Relaxed surfaces of Bi4O5I2 (P21/c)

Miller indices refer to the conventional cell with roughly a = 7.3 Å, b = 5.2 Å, c = 14.0 Å, beta = 94.9°. A slab's termination, or an adsorbate's site, needn't be the most stable one. Unless it was free, the lattice is the bulk crystal's, which may come from another functional.

A (100) slab (16 Bi, 8 I and 20 O atoms), relaxed in r2SCAN+rVV10 with the first 12 atoms held:
44
Lattice="5.2965 0 0 0 13.9906 0 0 0 28.8659" pbc="T T F"
Bi 3.403 3.002 12.141
Bi 1.16 6.401 12.058
Bi 4.542 9.997 12.141
Bi 1.488 13.397 12.058
I 1.126 2.11 14.43
I 3.774 5.724 14.436
I 1.523 9.105 14.43
I 4.171 12.719 14.436
Bi 0.754 4.831 16.725
Bi 1.894 11.826 16.725
Bi 3.808 1.432 16.808
Bi 4.136 8.427 16.808
I 3.614 4.933 7.462
I 4.331 11.929 7.462
Bi 0.615 4.033 9.507
Bi 2.034 11.029 9.507
Bi 3.873 0.47 9.665
Bi 4.071 7.465 9.665
O 4.464 2.718 10.286
O 3.481 9.713 10.286
O 0.422 0.016 10.391
O 2.226 7.011 10.391
O 5.016 5.616 10.608
O 2.929 12.611 10.608
O 1.785 4.101 11.368
O 0.863 11.097 11.368
O 2.869 1.043 11.527
O 5.076 8.039 11.527
O 0.221 6.79 17.339
O 2.427 13.785 17.339
O 4.433 3.732 17.498
O 3.512 10.727 17.498
O 2.367 2.217 18.258
O 0.281 9.212 18.258
O 4.874 0.822 18.475
O 3.071 7.817 18.475
O 1.815 5.116 18.58
O 0.833 12.111 18.58
Bi 1.423 0.368 19.201
Bi 1.225 7.363 19.201
Bi 3.263 3.8 19.358
Bi 4.682 10.795 19.358
I 0.966 2.9 21.404
I 1.683 9.895 21.404

A (100) slab (16 Bi, 8 I and 20 O atoms), relaxed in r2SCAN+rVV10 with the first 18 atoms held:
44
Lattice="5.2965 0 0 0 13.9906 0 0 0 26.5823" pbc="T T F"
O 4.435 2.857 10.248
O 3.51 9.853 10.248
O 5.249 5.762 10.364
O 2.695 12.757 10.364
O 0 0 10.836
O 2.648 6.995 10.836
O 2.601 1.234 11.307
O 0.047 8.229 11.307
O 1.787 4.138 11.424
O 0.862 11.133 11.424
Bi 3.403 3.002 12.146
Bi 1.16 6.401 12.064
Bi 4.542 9.997 12.146
Bi 1.488 13.397 12.064
I 1.126 2.11 14.436
I 3.774 5.724 14.442
I 1.523 9.105 14.436
I 4.171 12.719 14.442
I 3.745 4.932 7.432
I 4.2 11.927 7.432
I 1.164 1.289 7.511
I 1.485 8.285 7.511
Bi 0.706 4.004 9.391
Bi 1.942 10.999 9.391
Bi 3.827 0.572 9.512
Bi 4.117 7.567 9.512
Bi 0.787 4.801 16.371
Bi 1.861 11.796 16.371
Bi 3.801 1.456 16.542
Bi 4.144 8.451 16.542
O 0.271 6.785 17.117
O 2.378 13.78 17.117
O 4.452 3.711 17.248
O 3.493 10.707 17.248
O 2.363 2.25 18.095
O 0.286 9.245 18.095
O 4.858 0.848 18.283
O 3.087 7.843 18.283
O 1.759 5.065 18.439
O 0.889 12.06 18.439
Bi 1.424 0.315 18.901
Bi 1.224 7.311 18.901
Bi 3.357 3.862 19.028
Bi 4.587 10.857 19.028
